Relaxed structures from a DFT study of these cases:
- an O dangling bond (backed by two Hf) with added H near the interface of amorphous HfO2 on monolayer WSe2
- an O dangling bond (backed by two Hf) near the interface of amorphous HfO2 on monolayer WSe2

They can include metastable forms and reference structures, such as a clean host or a free molecule. Learned potentials proposed many of the starting structures, and made any amorphous part.

A periodic cell (H9Hf50O104Se32W16, net moment 1 μB), relaxed in r2SCAN+rVV10:
211
Lattice="13.1978 0 0 0 11.4296 0 0 0 20.1295" pbc="T T T"
Se 5.318 0.697 1.518
Se 6.96 3.508 1.54
Se 10.316 3.508 1.548
Se 8.636 6.407 1.518
Se 2.019 0.632 1.641
Se 8.643 0.654 1.56
Se 11.949 0.669 1.582
Se 0.382 3.509 1.582
Se 3.644 3.479 1.613
Se 2.017 6.377 1.6
Se 5.275 6.382 1.555
Se 11.948 6.37 1.569
Se 0.375 9.23 1.592
Se 3.625 9.294 1.631
Se 6.992 9.277 1.567
Se 10.308 9.251 1.565
W 5.326 2.528 3.248
W 8.649 2.574 3.195
W 3.661 5.412 3.242
W 6.983 5.449 3.174
W 10.278 5.424 3.201
W 5.312 8.308 3.205
W 8.652 8.299 3.208
W 11.925 8.271 3.246
W 10.304 11.144 3.24
W 6.936 11.201 3.23
W 2 2.55 3.279
W 11.927 2.566 3.252
W 0.367 5.415 3.252
W 2.002 8.277 3.272
W 0.346 11.117 3.284
W 3.757 11.196 3.284
Se 7.016 3.539 4.843
Se 5.338 6.394 4.835
Se 2.031 0.636 4.94
Se 8.632 0.685 4.885
Se 11.912 0.676 4.942
Se 0.354 3.526 4.934
Se 3.66 3.508 4.909
Se 10.259 3.537 4.882
Se 2.01 6.364 4.912
Se 8.622 6.383 4.851
Se 11.899 6.364 4.91
Se 0.358 9.21 4.941
Se 3.691 9.242 4.921
Se 10.272 9.236 4.909
Se 6.98 9.252 4.866
Se 5.406 0.721 5.024
H 2.99 5.809 7.016
H 5.985 6.563 7.011
O 5.431 3.503 7.253
H 8.394 7.196 7.288
H 0.52 0.291 7.42
O 1.064 2.114 7.721
O 3.588 6.118 7.713
O 0.13 10.886 7.72
O 10.931 2.65 7.857
O 6.25 6.264 7.898
Hf 5.981 1.747 7.961
O 8.307 7.863 7.986
O 4.03 0.995 8.188
O 2.738 9.421 8.203
O 7.984 1.37 8.388
Hf 12.734 2.925 8.625
O 1.009 7.606 8.577
Hf 5.055 4.726 8.749
O 12.906 4.863 8.848
O 10.569 6.504 8.907
O 11.905 8.712 8.874
O 6.005 11.258 8.977
Hf 2.496 1.941 9.076
Hf 3.015 7.551 9.075
Hf 0.656 9.637 9.085
O 3.206 3.894 9.196
Hf 9.954 8.401 9.247
O 5.037 8.703 9.184
Hf 4.056 10.544 9.249
Hf 9.804 2.061 9.298
O 8.693 3.798 9.516
Hf 12.606 6.708 9.51
Hf 6.716 7.552 9.465
O 5.822 2.885 9.652
O 9.868 11.262 9.661
O 2.135 0.035 9.808
O 8.069 9.285 9.854
Hf 7.763 11.287 9.887
O 11.863 1.455 10.092
O 4.458 6.412 10.08
O 0.881 2.84 10.258
O 6.599 5.405 10.263
Hf 9.686 5.369 10.438
O 1.952 6.249 10.613
O 2.235 9.061 10.63
O 8.726 7.142 10.688
O 10.915 3.539 10.758
O 13.058 10.571 10.896
O 8.392 1.519 11.035
Hf 7.233 3.367 11.013
Hf 2.335 4.306 11.044
O 3.241 2.171 11.114
O 13.14 7.896 11.149
O 10.492 9.041 11.18
Hf 11.175 11.143 11.231
O 11.379 6.115 11.288
O 4.277 10.771 11.338
H 10.387 3.5 11.583
O 6.387 7.923 11.577
O 7.055 10.56 11.711
Hf 12.73 2.568 11.844
Hf 1.737 10.927 11.835
Hf 5.297 6.112 11.911
O 8.789 4.426 12.065
Hf 1.776 7.698 12.122
Hf 8.449 8.827 12.069
O 6.301 1.907 12.294
O 3.793 4.773 12.3
Hf 4.403 1.279 12.418
O 0.844 4.219 12.377
O 3.841 7.843 12.504
O 11.245 1.247 12.6
O 6.276 4.417 12.6
Hf 11.704 7.619 12.632
Hf 5.282 9.407 12.641
O 0.773 1.188 12.676
O 9.373 10.68 12.874
Hf 7.652 0.537 13.169
O 1.37 9.447 13.158
O 2.964 0.15 13.35
O 11.793 3.662 13.34
O 0.454 7.003 13.535
O 9.756 8.069 13.487
O 8.618 2.267 13.744
O 7.183 8.973 13.722
O 11.966 9.435 13.713
O 5.6 11.319 13.655
O 3.694 2.496 13.947
Hf 7.881 4.233 13.931
Hf 0.017 5.02 14.139
O 8.004 6.231 14.124
O 11.43 6.164 14.11
O 5.29 6.347 14.068
Hf 10.571 2.363 14.252
Hf 4.362 4.354 14.381
Hf 1.897 1.506 14.492
O 2.758 5.576 14.559
O 4.848 9.018 14.658
O 0.675 3.075 14.818
Hf 10.292 9.959 14.762
O 7.69 0.037 15.15
O 10.475 0.557 15.136
O 6.297 3.867 15.098
O 9.624 4.234 15.144
Hf 6.674 7.574 15.122
Hf 0.375 9.335 15.117
Hf 9.77 6.469 15.182
Hf 3.553 7.28 15.246
O 1.211 11.227 15.452
Hf 5.624 10.764 15.609
O 2.176 8.631 15.754
O 10.188 8.302 15.97
O 11.49 2.586 16.11
O 13.15 5.136 16.131
O 11.951 10.172 16.139
O 5.229 7.121 16.431
O 2.294 2.067 16.47
O 4.246 3.969 16.493
O 7.971 6.853 16.476
O 6.692 9.393 16.638
O 6.054 1.142 16.725
O 13.086 7.866 16.677
O 4.001 11.088 16.828
O 8.129 2.855 16.911
Hf 0.236 3.189 16.902
Hf 8.255 0.774 17.049
O 9.576 10.633 17.031
Hf 11.411 0.553 17.075
Hf 6.196 3.393 17.095
O 10.223 5.812 17.095
O 2.979 6.547 17.053
Hf 10.1 3.717 17.277
Hf 1.941 0.125 17.42
O 0.077 1.166 17.59
Hf 1.719 7.971 17.809
Hf 10.671 8.957 17.845
Hf 12.409 6.137 17.856
O 9.97 1.641 17.963
Hf 3.21 3.126 18.067
O 6.457 5.138 18.06
O 11.914 4.097 18.155
Hf 4.73 6.457 18.239
O 1.383 9.912 18.272
O 1.413 3.77 18.35
Hf 8.143 6.422 18.364
Hf 5.048 0.526 18.497
O 7.295 0.045 18.637
O 8.833 8.401 18.638
Hf 7.007 9.423 18.631
O 5.2 2.61 18.679
O 11.594 10.603 18.743
O 3.087 1.145 18.795
O 9.009 4.575 18.936
O 0.817 6.597 18.868
O 6.444 7.478 18.935
O 11.335 7.467 18.86
O 3.607 8.048 18.939
O 3.612 4.96 19.137
H 12.498 10.485 19.077
H 4.086 8.889 19.18
O 5.189 10.078 19.157
H 2.696 5.281 19.263
H 8.516 3.999 19.538

A periodic cell (H9Hf50O104Se32W16, charge +1), relaxed in HSE06+D3(BJ):
211
Lattice="13.1978 0 0 0 11.4296 0 0 0 20.1295" pbc="T T T"
Se 8.619 0.641 1.544
Se 6.934 3.494 1.531
Se 10.285 3.491 1.548
Se 8.604 6.381 1.529
Se 1.972 0.633 1.623
Se 11.914 0.646 1.592
Se 5.269 0.665 1.601
Se 0.344 3.494 1.585
Se 3.605 3.471 1.603
Se 1.973 6.368 1.599
Se 5.242 6.359 1.558
Se 11.914 6.357 1.567
Se 0.346 9.221 1.596
Se 6.958 9.244 1.563
Se 10.271 9.232 1.572
Se 3.596 9.256 1.609
W 11.893 2.549 3.24
W 5.295 2.576 3.228
W 8.611 2.555 3.178
W 0.328 5.401 3.238
W 3.613 5.393 3.223
W 6.946 5.413 3.162
W 10.251 5.405 3.188
W 5.28 8.291 3.188
W 8.604 8.279 3.195
W 11.895 8.255 3.232
W 6.964 11.146 3.209
W 10.251 11.131 3.228
W 1.972 2.537 3.265
W 1.986 8.27 3.258
W 0.336 11.113 3.273
W 3.633 11.132 3.272
Se 6.988 3.529 4.817
Se 5.294 6.369 4.795
Se 8.588 6.358 4.817
Se 6.945 9.225 4.843
Se 1.983 0.638 4.929
Se 5.333 0.68 4.893
Se 8.602 0.672 4.864
Se 11.878 0.651 4.906
Se 0.321 3.511 4.905
Se 3.628 3.502 4.888
Se 10.226 3.517 4.857
Se 1.972 6.349 4.884
Se 11.868 6.349 4.883
Se 0.329 9.199 4.913
Se 3.658 9.209 4.9
Se 10.237 9.217 4.875
H 5.81 6.748 6.974
H 2.795 5.755 7.197
O 5.491 3.453 7.263
H 8.532 7.084 7.267
H 0.394 0.377 7.513
O 3.524 6.116 7.714
O 0.177 10.877 7.681
O 0.965 2.098 7.767
O 6.112 6.394 7.819
O 10.983 2.541 7.861
Hf 5.965 1.72 8.048
O 8.455 7.731 7.976
O 2.861 9.389 8.204
O 4.047 0.968 8.272
O 7.957 1.435 8.534
O 13.133 5.081 8.455
Hf 12.731 3.213 8.598
O 1.091 7.699 8.553
Hf 4.983 4.768 8.659
O 11.984 8.666 8.922
O 6.065 11.132 8.897
O 10.75 6.416 9.01
Hf 2.41 1.897 9.079
O 3.194 3.797 9.121
Hf 0.699 9.684 9.085
Hf 3.018 7.54 9.161
Hf 10.061 8.278 9.297
Hf 4.104 10.495 9.277
Hf 10.008 2.033 9.414
Hf 6.858 7.504 9.43
O 5.021 8.52 9.368
Hf 12.812 6.712 9.565
O 5.759 2.881 9.691
O 9.9 11.257 9.733
O 8.811 3.736 9.845
O 8.167 9.203 9.839
O 2.128 11.395 9.793
Hf 7.831 11.218 9.865
O 6.445 5.548 10.058
O 0.883 2.966 10.213
O 11.813 1.334 10.278
O 11.353 3.646 10.311
O 4.041 5.977 10.271
Hf 10.003 5.259 10.542
O 1.644 6.226 10.622
O 2.284 9.029 10.636
O 8.839 7.024 10.696
O 13.092 10.57 10.914
Hf 7.219 3.147 10.951
Hf 2.475 4.352 11.009
O 8.347 1.385 11.135
O 3.187 2.109 11.115
O 13.154 8.026 11.222
O 10.519 8.976 11.222
O 4.298 10.768 11.343
Hf 11.211 11.099 11.346
O 11.653 6.068 11.375
O 6.447 7.83 11.557
O 7.084 10.484 11.673
Hf 12.719 2.633 11.798
Hf 1.729 10.953 11.834
Hf 5.317 6.045 11.874
Hf 1.738 7.721 12.145
Hf 8.489 8.749 12.069
O 6.799 4.543 12.33
O 6.259 1.928 12.362
O 0.981 4.198 12.405
O 4.013 4.513 12.359
O 3.871 7.762 12.441
Hf 4.359 1.283 12.453
O 9.474 4.624 12.472
O 0.782 1.212 12.646
Hf 5.311 9.352 12.574
O 11.299 1.236 12.711
Hf 11.733 7.635 12.677
H 10.37 4.54 12.866
O 9.379 10.635 12.898
Hf 7.643 0.493 13.13
O 1.409 9.465 13.172
O 11.824 3.696 13.327
O 2.951 0.146 13.364
O 9.763 8.043 13.54
O 0.451 7.077 13.605
O 5.6 11.266 13.595
O 8.62 2.261 13.697
O 7.178 8.919 13.687
O 11.961 9.482 13.697
O 3.652 2.448 14.026
Hf 7.891 4.182 13.999
O 5.283 6.23 14.023
Hf 0.092 5.027 14.132
O 7.993 6.178 14.211
O 11.46 6.163 14.157
Hf 10.581 2.344 14.254
Hf 1.851 1.49 14.484
Hf 4.214 4.339 14.456
O 2.662 5.626 14.479
O 4.843 8.974 14.591
O 0.669 3.079 14.841
Hf 10.295 9.964 14.796
O 6.199 3.807 14.987
Hf 6.659 7.534 15.081
Hf 0.379 9.333 15.104
O 7.649 11.424 15.116
O 10.316 0.585 15.213
O 9.658 4.211 15.178
Hf 9.779 6.472 15.199
Hf 3.529 7.308 15.201
O 1.216 11.223 15.468
Hf 5.594 10.745 15.556
O 2.201 8.668 15.759
O 10.258 8.296 16.004
O 11.499 2.546 16.124
O 13.178 5.128 16.133
O 11.962 10.245 16.083
O 5.201 7.086 16.363
O 2.261 2.068 16.501
O 4.204 3.982 16.537
O 7.975 6.974 16.479
O 6.621 9.385 16.613
O 6.037 1.132 16.665
O 13.126 7.879 16.654
O 8.096 2.843 16.814
O 4 11.082 16.817
Hf 0.224 3.184 16.915
Hf 8.242 0.76 16.976
Hf 6.157 3.344 17.023
O 2.967 6.552 17
Hf 11.386 0.541 17.103
O 10.127 5.809 17.137
O 9.548 10.597 17.054
Hf 10.086 3.695 17.285
Hf 1.913 0.126 17.429
O 0.054 1.15 17.615
Hf 12.422 6.157 17.827
Hf 1.727 7.982 17.793
Hf 10.578 8.941 17.907
O 9.92 1.643 17.956
O 6.455 5.112 17.955
Hf 3.18 3.096 18.107
O 11.894 4.123 18.129
Hf 4.715 6.417 18.172
Hf 8.12 6.383 18.318
O 1.384 9.909 18.291
Hf 5.045 0.493 18.441
O 1.39 3.726 18.398
O 7.265 0.012 18.565
O 5.21 2.572 18.64
Hf 6.961 9.39 18.586
O 8.788 8.371 18.714
O 11.59 10.568 18.743
O 3.094 1.116 18.806
O 0.819 6.597 18.839
O 8.951 4.522 18.932
O 6.409 7.435 18.898
O 11.351 7.466 18.852
O 3.623 8.015 18.909
H 12.508 10.418 19.007
O 3.599 4.955 19.134
H 4.101 8.846 19.157
O 5.185 10.073 19.186
H 2.689 5.279 19.259
H 8.441 3.944 19.507

A periodic cell (H9Hf50O104Se32W16, net moment 1 μB), relaxed in HSE06+D3(BJ):
211
Lattice="13.1978 0 0 0 11.4296 0 0 0 20.1295" pbc="T T T"
Se 6.997 3.531 1.546
Se 8.668 6.417 1.544
Se 2.041 0.67 1.628
Se 5.336 0.701 1.613
Se 8.681 0.68 1.555
Se 11.977 0.682 1.594
Se 0.41 3.531 1.591
Se 3.674 3.509 1.615
Se 10.345 3.529 1.558
Se 2.041 6.404 1.608
Se 5.308 6.397 1.573
Se 11.979 6.393 1.578
Se 0.412 9.256 1.602
Se 3.668 9.295 1.621
Se 7.026 9.281 1.573
Se 10.334 9.267 1.576
W 5.36 2.611 3.243
W 8.673 2.592 3.193
W 11.957 2.584 3.245
W 0.394 5.438 3.246
W 3.68 5.43 3.237
W 7.01 5.448 3.178
W 10.317 5.441 3.2
W 5.349 8.328 3.203
W 8.671 8.317 3.208
W 11.96 8.292 3.238
W 7.03 11.181 3.221
W 10.317 11.167 3.233
W 2.037 2.574 3.271
W 2.053 8.308 3.266
W 0.401 11.15 3.275
W 3.699 11.169 3.283
Se 7.048 3.565 4.839
Se 5.361 6.407 4.815
Se 8.655 6.394 4.831
Se 2.045 0.675 4.937
Se 5.396 0.713 4.904
Se 8.67 0.707 4.874
Se 11.944 0.687 4.91
Se 0.386 3.546 4.91
Se 3.689 3.538 4.898
Se 10.294 3.552 4.869
Se 2.034 6.388 4.89
Se 11.935 6.388 4.893
Se 0.395 9.238 4.918
Se 3.724 9.247 4.91
Se 7.013 9.263 4.857
Se 10.305 9.255 4.885
H 5.833 6.643 7.047
H 2.831 5.721 7.156
O 5.456 3.431 7.264
H 8.489 7.037 7.312
H 0.367 0.359 7.543
O 3.539 6.093 7.69
O 0.138 10.862 7.709
O 0.961 2.098 7.764
O 11.008 2.468 7.848
O 6.141 6.298 7.894
O 8.4 7.717 7.989
Hf 5.971 1.723 8.089
O 2.826 9.39 8.189
O 4.03 0.967 8.275
O 13.117 5.08 8.428
O 7.977 1.338 8.45
Hf 12.71 3.212 8.592
O 1.051 7.679 8.555
Hf 4.989 4.702 8.725
O 11.939 8.626 8.913
O 6.031 11.141 8.923
O 10.681 6.383 9.022
Hf 2.4 1.893 9.08
O 3.167 3.807 9.15
Hf 3.007 7.529 9.106
Hf 0.659 9.652 9.108
Hf 10.007 8.243 9.311
O 5.018 8.538 9.314
Hf 4.082 10.485 9.275
Hf 9.939 2.003 9.372
Hf 6.828 7.47 9.479
O 8.781 3.716 9.627
Hf 12.742 6.693 9.55
O 5.808 2.893 9.698
O 8.111 9.18 9.849
O 9.865 11.211 9.755
O 2.106 11.4 9.804
Hf 7.806 11.212 9.87
O 0.829 2.913 10.221
O 6.492 5.446 10.191
O 4.116 6.088 10.192
O 11.362 3.681 10.266
O 11.709 1.327 10.366
Hf 9.931 5.175 10.579
O 1.653 6.222 10.607
O 2.256 9.032 10.621
O 8.796 7.018 10.708
O 13.056 10.567 10.922
Hf 7.27 3.339 11.027
Hf 2.343 4.332 11.018
O 8.295 1.424 11.087
O 3.181 2.126 11.116
O 13.125 8.005 11.194
O 10.487 8.96 11.223
O 4.291 10.759 11.341
O 11.561 6.069 11.389
Hf 11.164 11.066 11.39
O 6.388 7.833 11.567
O 7.067 10.477 11.688
H 10.009 2.537 11.77
Hf 12.634 2.607 11.816
Hf 1.698 10.971 11.831
Hf 5.223 6.069 11.899
O 8.812 4.385 12.104
Hf 1.721 7.718 12.124
Hf 8.448 8.734 12.07
O 6.262 1.921 12.325
Hf 4.372 1.275 12.417
O 0.86 4.198 12.389
O 3.747 4.7 12.38
O 6.307 4.439 12.548
O 3.822 7.803 12.46
O 0.786 1.239 12.639
Hf 5.278 9.358 12.603
Hf 11.701 7.631 12.661
O 11.355 1.12 12.864
O 9.367 10.655 12.886
Hf 7.611 0.516 13.116
O 1.359 9.47 13.17
O 2.942 0.155 13.348
O 11.757 3.673 13.329
O 9.741 8.048 13.516
O 0.444 7.017 13.563
O 5.588 11.281 13.611
O 7.141 8.915 13.693
O 11.922 9.492 13.677
O 8.566 2.24 13.771
Hf 7.861 4.219 13.936
O 3.681 2.471 13.974
Hf 13.193 5.011 14.123
O 7.985 6.216 14.123
O 11.426 6.178 14.148
O 5.241 6.315 14.064
Hf 10.532 2.355 14.265
Hf 4.314 4.345 14.417
Hf 1.873 1.532 14.458
O 2.734 5.574 14.627
O 4.808 8.992 14.631
O 0.659 3.099 14.839
Hf 10.256 10.021 14.777
O 6.262 3.877 15.09
O 9.604 4.241 15.143
Hf 6.639 7.535 15.095
Hf 0.349 9.413 15.074
O 7.666 11.356 15.105
Hf 9.749 6.49 15.173
Hf 3.512 7.277 15.27
O 10.156 0.639 15.35
O 1.238 11.24 15.448
Hf 5.623 10.736 15.561
O 2.061 8.578 15.776
O 10.182 8.351 15.948
O 11.931 10.343 16.005
O 11.492 2.572 16.111
O 13.139 5.169 16.142
O 5.203 7.092 16.42
O 2.28 2.077 16.474
O 4.243 3.95 16.521
O 7.961 6.871 16.452
O 6.072 1.136 16.648
O 6.667 9.356 16.602
O 12.91 8.018 16.817
O 4.019 11.078 16.819
Hf 8.309 0.769 16.926
O 8.134 2.845 16.879
Hf 0.234 3.209 16.903
Hf 6.204 3.389 17.081
O 10.196 5.822 17.094
O 2.966 6.6 17.101
Hf 11.389 0.564 17.168
O 9.607 10.595 17.215
Hf 10.092 3.711 17.272
Hf 1.949 0.159 17.413
O 0.081 1.184 17.604
Hf 1.683 8.013 17.836
Hf 10.765 8.902 17.824
Hf 12.379 6.128 17.888
O 9.964 1.684 18.01
O 6.452 5.142 18.047
Hf 3.218 3.117 18.077
O 11.903 4.1 18.16
Hf 4.739 6.488 18.247
Hf 8.158 6.427 18.329
O 1.383 9.958 18.304
Hf 5.093 0.503 18.423
O 1.427 3.77 18.356
O 7.308 0.049 18.537
O 8.859 8.365 18.632
Hf 7.077 9.434 18.557
O 5.231 2.575 18.663
O 11.767 10.517 18.703
O 3.122 1.136 18.785
O 8.999 4.572 18.934
O 0.795 6.623 18.873
O 11.269 7.393 18.927
O 6.462 7.494 18.922
O 3.606 8.092 18.95
H 12.716 10.379 18.869
O 3.634 4.966 19.142
H 2.715 5.277 19.231
H 4.107 8.919 19.168
O 5.268 10.095 19.175
H 8.485 3.992 19.503

A periodic cell (H9Hf50O104Se32W16, charge -1), relaxed in HSE06+D3(BJ):
211
Lattice="13.1978 0 0 0 11.4296 0 0 0 20.1295" pbc="T T T"
Se 1.987 0.674 1.647
Se 5.282 0.708 1.628
Se 8.634 0.682 1.567
Se 11.929 0.688 1.617
Se 0.361 3.535 1.605
Se 3.621 3.518 1.632
Se 6.943 3.536 1.555
Se 10.296 3.532 1.565
Se 1.992 6.408 1.622
Se 5.253 6.397 1.591
Se 8.614 6.423 1.555
Se 11.927 6.402 1.581
Se 0.36 9.262 1.618
Se 3.611 9.291 1.639
Se 6.968 9.28 1.596
Se 10.28 9.27 1.595
W 8.622 2.597 3.199
W 10.264 5.447 3.205
W 6.958 5.452 3.19
W 5.293 8.327 3.222
W 8.618 8.318 3.225
W 6.978 11.186 3.232
W 10.266 11.171 3.25
W 1.988 2.579 3.289
W 5.308 2.618 3.257
W 11.906 2.592 3.26
W 0.342 5.444 3.256
W 3.628 5.434 3.258
W 1.998 8.308 3.284
W 11.907 8.296 3.252
W 0.351 11.154 3.297
W 3.646 11.17 3.296
Se 7 3.569 4.848
Se 5.312 6.406 4.836
Se 8.605 6.394 4.842
Se 5.344 0.715 4.912
Se 8.618 0.714 4.885
Se 11.892 0.694 4.929
Se 3.642 3.54 4.92
Se 0.334 3.554 4.924
Se 10.237 3.561 4.873
Se 1.98 6.391 4.911
Se 11.881 6.39 4.902
Se 0.34 9.239 4.936
Se 3.669 9.249 4.928
Se 6.96 9.268 4.873
Se 10.253 9.259 4.901
Se 1.998 0.678 4.954
H 5.848 6.703 7.079
O 5.472 3.45 7.265
H 2.819 5.652 7.261
H 8.534 6.99 7.344
H 0.432 0.342 7.525
O 0.202 10.838 7.646
O 0.999 2.07 7.73
O 10.98 2.677 7.683
O 3.57 6.09 7.672
O 6.171 6.333 7.906
O 8.458 7.704 7.985
Hf 5.979 1.746 8.123
O 4.049 0.947 8.246
O 2.858 9.403 8.182
O 7.973 1.434 8.378
O 13.154 5.016 8.498
O 1.099 7.653 8.524
Hf 12.72 3.133 8.56
Hf 5.03 4.728 8.729
O 11.98 8.619 8.889
O 10.738 6.359 9.026
O 6.081 11.208 9.029
Hf 2.437 1.887 9.067
O 3.205 3.808 9.123
Hf 3.053 7.542 9.097
Hf 0.723 9.633 9.058
Hf 9.9 2.139 9.173
Hf 10.05 8.205 9.315
O 5.049 8.555 9.274
Hf 4.134 10.493 9.295
O 9.948 11.384 9.298
Hf 6.883 7.505 9.508
O 8.76 3.837 9.567
Hf 12.796 6.671 9.557
O 5.818 2.932 9.712
O 8.162 9.207 9.828
O 2.154 11.4 9.807
Hf 7.94 11.274 9.887
O 11.9 1.404 9.955
O 0.893 2.924 10.185
O 6.524 5.484 10.2
O 4.133 6.09 10.198
O 11.289 3.634 10.281
Hf 9.947 5.197 10.616
O 1.674 6.209 10.597
O 2.305 9.008 10.601
O 8.864 7.047 10.712
O 13.088 10.574 10.814
Hf 11.181 11.198 10.946
O 8.402 1.534 10.999
Hf 7.322 3.349 11.017
Hf 2.389 4.333 10.993
O 3.219 2.138 11.099
O 13.172 8.008 11.183
O 10.606 9.009 11.214
H 9.222 10.722 11.27
O 11.625 6.048 11.386
O 4.302 10.761 11.355
O 6.37 7.862 11.531
Hf 12.662 2.617 11.692
O 7.036 10.539 11.723
Hf 1.684 10.937 11.83
Hf 5.271 6.082 11.893
O 8.872 4.312 12.126
Hf 1.767 7.702 12.125
Hf 8.573 9.005 12.054
O 6.3 1.922 12.326
O 11.162 1.229 12.402
Hf 4.392 1.273 12.408
O 0.891 4.148 12.358
O 3.794 4.689 12.365
O 6.357 4.45 12.549
O 3.851 7.787 12.507
O 0.715 1.193 12.626
Hf 5.322 9.367 12.614
Hf 11.756 7.634 12.653
Hf 7.576 0.507 13.235
O 1.407 9.435 13.164
O 2.92 0.175 13.321
O 11.772 3.623 13.251
O 9.171 10.602 13.357
O 0.493 6.927 13.508
O 9.813 8.071 13.529
O 7.151 8.894 13.664
O 5.547 11.29 13.655
O 8.637 2.188 13.839
O 12.067 9.341 13.85
Hf 7.885 4.181 13.949
O 3.675 2.46 13.976
Hf 10.613 2.259 14.137
Hf 13.187 4.97 14.07
O 11.435 6.142 14.124
O 8.008 6.177 14.148
O 5.289 6.298 14.068
Hf 1.845 1.517 14.441
Hf 4.328 4.331 14.391
O 2.777 5.565 14.606
O 4.867 8.997 14.651
O 0.615 3.057 14.814
Hf 10.371 9.882 14.824
O 10.883 0.471 14.995
O 6.267 3.81 15.095
Hf 6.661 7.536 15.053
O 7.49 0.155 15.237
O 9.605 4.242 15.167
Hf 9.772 6.466 15.168
Hf 3.569 7.279 15.237
Hf 0.422 9.331 15.197
O 1.2 11.254 15.462
Hf 5.548 10.776 15.623
O 2.256 8.668 15.786
O 11.441 2.59 16.077
O 13.124 5.118 16.088
O 10.236 8.249 16.056
O 5.237 7.125 16.423
O 12.016 10.079 16.351
O 2.251 2.083 16.468
O 4.224 3.979 16.53
O 7.96 6.94 16.458
O 0.029 7.778 16.621
O 6.614 9.455 16.69
O 5.976 1.167 16.831
O 9.559 10.686 16.838
Hf 0.188 3.205 16.881
O 3.96 11.112 16.881
Hf 11.409 0.564 17.015
O 8.073 2.856 16.965
Hf 8.182 0.781 17.1
Hf 6.141 3.368 17.102
O 10.146 5.82 17.131
O 2.998 6.553 17.062
Hf 10.065 3.714 17.235
Hf 1.889 0.15 17.421
O 0.04 1.18 17.613
Hf 12.418 6.168 17.788
Hf 1.747 7.96 17.823
O 9.936 1.63 17.901
Hf 10.593 9.025 17.893
O 6.46 5.137 18.035
Hf 3.154 3.136 18.065
O 11.88 4.126 18.112
Hf 4.734 6.43 18.212
O 1.367 3.778 18.346
Hf 8.139 6.424 18.304
O 1.398 9.906 18.259
Hf 4.975 0.541 18.533
Hf 6.921 9.408 18.643
O 7.293 0.015 18.702
O 5.141 2.624 18.733
O 8.78 8.435 18.681
O 3.029 1.165 18.823
O 11.394 7.554 18.798
O 11.392 10.719 18.824
O 8.983 4.586 18.95
O 0.797 6.591 18.863
O 6.426 7.451 18.96
O 3.626 8.011 18.987
O 3.575 4.969 19.155
H 2.663 5.305 19.23
H 4.087 8.855 19.212
H 12.277 10.613 19.188
O 5.146 10.108 19.251
H 8.432 4.009 19.485
